Relaxed point defects in Hg2Cd2ZnTe5 (I-4m2)

Each is one defect in a periodic cell, named by the atoms that it adds and removes. Nearby atoms may have rearranged, and its site needn't be the most stable one. Unless it was free, the lattice is the bulk crystal's, which may come from another functional.

One interstitial Co atom (Cd16CoHg16Te40Zn8, net moment 1.2 μB), relaxed in r2SCAN+rVV10 with the lattice free:
81
Lattice="-9.0983 0 0.0589 0 -9.0615 0 -0.2109 -0.0001 32.4219" pbc="T T T"
Zn -4.519 -9.058 0.029
Zn -4.519 -4.537 0.029
Te -8.968 -6.798 1.396
Te -4.514 -2.267 1.45
Te -4.499 -6.798 1.464
Te -9.051 -2.267 1.465
Cd -2.115 -6.798 2.979
Cd -6.767 -2.267 3.129
Cd -2.22 -2.267 3.088
Cd -6.761 -6.798 3.16
Te -2.23 -9.018 4.691
Te -2.23 -4.578 4.691
Te -6.893 -4.52 4.822
Te -6.893 -0.014 4.822
Hg -4.577 -8.974 6.35
Hg -4.577 -4.622 6.35
Hg -0.093 -4.447 6.511
Hg -0.093 -0.087 6.511
Te -3.598 -2.267 7.626
Te -4.667 -6.798 8.149
Te -0.161 -6.798 8.095
Te -8.684 -2.267 8.325
Hg -5.423 -2.267 9.585
Hg -6.974 -6.798 9.771
Hg -2.365 -6.798 9.815
Hg -1.772 -2.267 9.991
Co -7.622 -2.267 10.614
Te -7.2 -9.035 11.535
Te -7.2 -4.561 11.535
Te -2.574 -4.525 11.486
Te -2.574 -0.009 11.486
Cd -4.896 -4.506 13.147
Cd -4.896 -0.028 13.147
Cd -0.343 -9.005 13.201
Cd -0.343 -4.59 13.201
Te -4.809 -6.798 14.804
Te -4.819 -2.267 14.841
Te -0.277 -2.267 14.808
Te -0.281 -6.798 14.908
Zn -2.53 -2.267 16.247
Zn -7.043 -6.798 16.285
Zn -2.574 -6.798 16.281
Zn -7.091 -2.267 16.267
Te -7.07 -4.528 17.69
Te -2.548 -4.524 17.675
Te -7.07 -0.006 17.69
Te -2.548 -0.01 17.675
Cd -0.245 -9.06 19.306
Cd -0.245 -4.536 19.306
Cd -4.803 -4.52 19.37
Cd -4.803 -0.015 19.37
Te -4.791 -6.798 21.012
Te -0.231 -6.798 20.97
Te -4.791 -2.267 21.038
Te -0.233 -2.267 20.967
Hg -7.053 -6.798 22.701
Hg -2.496 -6.798 22.654
Hg -7.066 -2.267 22.712
Hg -2.484 -2.267 22.669
Te -2.481 -9.059 24.331
Te -2.481 -4.537 24.331
Te -7.047 -9.06 24.375
Te -7.047 -4.536 24.375
Hg -4.747 -9.057 26
Hg -4.747 -4.539 26
Hg -0.21 -4.534 25.998
Hg -0.21 0 25.998
Te -4.745 -6.798 27.69
Te -0.204 -6.798 27.68
Te -4.73 -2.267 27.673
Te -0.203 -2.267 27.675
Cd -2.471 -6.798 29.344
Cd -6.991 -2.267 29.333
Cd -2.471 -2.267 29.344
Cd -7.007 -6.798 29.36
Te -6.988 -4.522 31.022
Te -2.461 -4.532 31.024
Te -6.988 -0.012 31.022
Te -2.461 -0.002 31.024
Zn -9.254 -4.511 32.438
Zn -9.254 -0.023 32.438
